Relaxed crystal structures

Na2Cu4S3 (C2/m), relaxed in PBE:
{"group": "C2/m", "cell": {"a": 16.229, "b": 3.824, "c": 10.298, "beta": 108}, "sites": [["Na", "4i", 0.1686, 0, 0.3422], ["Na", "4i", 0.3131, 0, 0.1575], ["Cu", "4i", 0.09, 0, 0.0063], ["Cu", "4i", 0.0862, 0, 0.5875], ["Cu", "4i", 0.4741, 0, 0.8667], ["Cu", "4i", 0.4822, 0, 0.6168], ["S", "4i", 0.0268, 0, 0.7707], ["S", "4i", 0.3366, 0, 0.8879], ["S", "4i", 0.3504, 0, 0.4534]]}

K3SbS4 (I-43m), no spin, relaxed in PBE:
{"group": "I-43m", "cell": {"a": 7.861}, "sites": [["Sb", "2a", 0, 0, 0], ["K", "6b", 0, 0.5, 0.5], ["S", "8c", 0.1747, 0.1747, 0.1747]]}

K2Cu3InS4 (C222), relaxed in PBE:
{"group": "C222", "cell": {"a": 5.616, "b": 13.596, "c": 5.616}, "sites": [["In", "2a", 0, 0, 0], ["Cu", "2b", 0, 0.5, 0], ["Cu", "2c", 0.5, 0, 0.5], ["Cu", "2d", 0, 0, 0.5], ["K", "4k", 0.25, 0.25, 0.7499], ["S", "8l", 0.2588, 0.107, 0.2589]]}

KCu3S2 (P-3m1), no spin, relaxed in PBE:
{"group": "P-3m1", "cell": {"a": 5.279, "c": 6.134}, "sites": [["K", "1a", 0, 0, 0], ["Cu", "3f", 0.5, 0, 0.5], ["S", "2d", "1/3", "2/3", 0.2455]]}

Cu2ZnSnS4 (I-4), relaxed in PBE:
{"group": "I-4", "cell": {"a": 5.468, "c": 10.934}, "sites": [["Cu", "2a", 0, 0, 0], ["Sn", "2b", 0, 0, 0.5], ["Cu", "2c", 0, 0.5, 0.25], ["Zn", "2d", 0, 0.5, 0.75], ["S", "8g", 0.2337, 0.2417, 0.1294]]}

CuNbS2 (P63/mmc), no spin, relaxed in PBE:
{"group": "P6_3/mmc", "cell": {"a": 3.358, "c": 14.847}, "sites": [["Cu", "2a", 0, 0, 0], ["Nb", "2c", "1/3", "2/3", 0.25], ["S", "4e", 0, 0, 0.1455]]}

TlCu3S2 (P-3m1), no spin, relaxed in PBE:
{"group": "P-3m1", "cell": {"a": 5.275, "c": 6.107}, "sites": [["Tl", "1a", 0, 0, 0], ["Cu", "3f", 0.5, 0, 0.5], ["S", "2d", "1/3", "2/3", 0.2444]]}

Cu2InGaS4 (I-4), relaxed in PBE:
{"group": "I-4", "cell": {"a": 5.469, "c": 10.952}, "sites": [["Cu", "2a", 0, 0, 0], ["In", "2b", 0, 0, 0.5], ["Cu", "2c", 0, 0.5, 0.25], ["Ga", "2d", 0, 0.5, 0.75], ["S", "8g", 0.2345, 0.2346, 0.1313]]}
